Relaxed structures: Sr3Bi2Se6

A uniaxial stress strained Sr3Bi2Se6 along [1-100]. Positive strain is tensile. Indices refer to the conventional cell of the ordered crystal (R-3m). The atoms and the rest of the lattice relaxed, so that the only stress is the imposed one.

Sr3Bi2Se6 (R-3m), relaxed in rev-vdW-DF2 (VASP):
{"group": "R-3m", "cell": {"a": 4.313, "c": 61.062}, "sites": [["Bi", "6c", 0, 0, 0.4548], ["Se", "6c", 0, 0, 0.09], ["Se", "6c", 0, 0, 0.1875], ["Se", "6c", 0, 0, 0.3634], ["Sr", "3a", 0, 0, 0], ["Sr", "6c", 0, 0, 0.2732]]}

Sr3Bi2Se6 (R-3m), -2.4% uniaxial strain along [1-100], relaxed in r2SCAN+D3(BJ) (VASP):
{"group": "C2/m", "cell": {"a": 7.264, "b": 4.325, "c": 20.752, "beta": 95.87}, "sites": [["Bi", "4i", 0.0468, 0.5, 0.6382], ["Se", "4i", 0.0887, 0, 0.2687], ["Se", "4i", 0.1373, 0.5, 0.9103], ["Se", "4i", 0.1897, 0, 0.5665], ["Sr", "2a", 0, 0, 0], ["Sr", "4i", 0.2255, 0.5, 0.1795]]}

Sr3Bi2Se6 (R-3m), -2.4% uniaxial strain along [1-100], relaxed in rev-vdW-DF2 (VASP):
{"group": "C2/m", "cell": {"a": 7.292, "b": 4.341, "c": 20.643, "beta": 95.92}, "sites": [["Bi", "4i", 0.0466, 0.5, 0.6362], ["Se", "4i", 0.089, 0, 0.2698], ["Se", "4i", 0.1372, 0.5, 0.9099], ["Se", "4i", 0.1884, 0, 0.5626], ["Sr", "2a", 0, 0, 0], ["Sr", "4i", 0.2257, 0.5, 0.1802]]}

Sr3Bi2Se6 (R-3m), -1.2% uniaxial strain along [1-100], relaxed in r2SCAN+D3(BJ) (VASP):
{"group": "C2/m", "cell": {"a": 7.353, "b": 4.31, "c": 20.688, "beta": 96.41}, "sites": [["Bi", "4i", 0.0462, 0.5, 0.638], ["Se", "4i", 0.0892, 0, 0.2688], ["Se", "4i", 0.137, 0.5, 0.9102], ["Se", "4i", 0.1891, 0, 0.5665], ["Sr", "2a", 0, 0, 0], ["Sr", "4i", 0.2261, 0.5, 0.1796]]}

Sr3Bi2Se6 (R-3m), -1.2% uniaxial strain along [1-100], relaxed in rev-vdW-DF2 (VASP):
{"group": "C2/m", "cell": {"a": 7.381, "b": 4.327, "c": 20.575, "beta": 96.46}, "sites": [["Bi", "4i", 0.0459, 0.5, 0.6359], ["Se", "4i", 0.0895, 0, 0.27], ["Se", "4i", 0.1369, 0.5, 0.9098], ["Se", "4i", 0.188, 0, 0.5624], ["Sr", "2a", 0, 0, 0], ["Sr", "4i", 0.2262, 0.5, 0.1804]]}

Sr3Bi2Se6 (R-3m), +1.2% uniaxial strain along [1-100], relaxed in r2SCAN+D3(BJ) (VASP):
{"group": "C2/m", "cell": {"a": 7.532, "b": 4.285, "c": 20.544, "beta": 97.38}, "sites": [["Bi", "4i", 0.0455, 0.5, 0.6374], ["Se", "4i", 0.0902, 0, 0.2692], ["Se", "4i", 0.1364, 0.5, 0.91], ["Se", "4i", 0.1885, 0, 0.5663], ["Sr", "2a", 0, 0, 0], ["Sr", "4i", 0.2272, 0.5, 0.18]]}

Sr3Bi2Se6 (R-3m), +1.2% uniaxial strain along [1-100], relaxed in rev-vdW-DF2 (VASP):
{"group": "C2/m", "cell": {"a": 7.56, "b": 4.301, "c": 20.434, "beta": 97.45}, "sites": [["Bi", "4i", 0.0445, 0.5, 0.6354], ["Se", "4i", 0.0905, 0, 0.2702], ["Se", "4i", 0.1363, 0.5, 0.9097], ["Se", "4i", 0.1871, 0, 0.5624], ["Sr", "2a", 0, 0, 0], ["Sr", "4i", 0.2275, 0.5, 0.1807]]}

Sr3Bi2Se6 (R-3m), +2.4% uniaxial strain along [1-100], relaxed in r2SCAN+D3(BJ) (VASP):
{"group": "C2/m", "cell": {"a": 7.621, "b": 4.274, "c": 20.465, "beta": 97.81}, "sites": [["Bi", "4i", 0.0449, 0.5, 0.6371], ["Se", "4i", 0.0908, 0, 0.2694], ["Se", "4i", 0.1361, 0.5, 0.9099], ["Se", "4i", 0.1881, 0, 0.5662], ["Sr", "2a", 0, 0, 0], ["Sr", "4i", 0.2279, 0.5, 0.1802]]}

Sr3Bi2Se6 (R-3m), +2.4% uniaxial strain along [1-100], relaxed in rev-vdW-DF2 (VASP):
{"group": "C2/m", "cell": {"a": 7.65, "b": 4.291, "c": 20.353, "beta": 97.89}, "sites": [["Bi", "4i", 0.044, 0.5, 0.6351], ["Se", "4i", 0.091, 0, 0.2704], ["Se", "4i", 0.136, 0.5, 0.9095], ["Se", "4i", 0.1867, 0, 0.5622], ["Sr", "2a", 0, 0, 0], ["Sr", "4i", 0.2281, 0.5, 0.1809]]}

Sr3Bi2Se6 (R-3m), +2.4% uniaxial strain along [1-100], other dimensions held, relaxed in r2SCAN+D3(BJ) (VASP):
{"group": "C2/m", "cell": {"a": 7.621, "b": 4.297, "c": 20.623, "beta": 97.08}, "sites": [["Bi", "4i", 0.0503, 0.5, 0.639], ["Se", "4i", 0.0872, 0, 0.268], ["Se", "4i", 0.1373, 0.5, 0.9104], ["Se", "4i", 0.1947, 0, 0.5689], ["Sr", "2a", 0, 0, 0], ["Sr", "4i", 0.2254, 0.5, 0.1792]]}

Sr3Bi2Se6 (R-3m), +2.4% uniaxial strain along [1-100], other dimensions held, relaxed in rev-vdW-DF2 (VASP):
{"group": "C2/m", "cell": {"a": 7.65, "b": 4.313, "c": 20.513, "beta": 97.14}, "sites": [["Bi", "4i", 0.0488, 0.5, 0.6368], ["Se", "4i", 0.0882, 0, 0.2692], ["Se", "4i", 0.137, 0.5, 0.91], ["Se", "4i", 0.1926, 0, 0.5646], ["Sr", "2a", 0, 0, 0], ["Sr", "4i", 0.2261, 0.5, 0.1801]]}
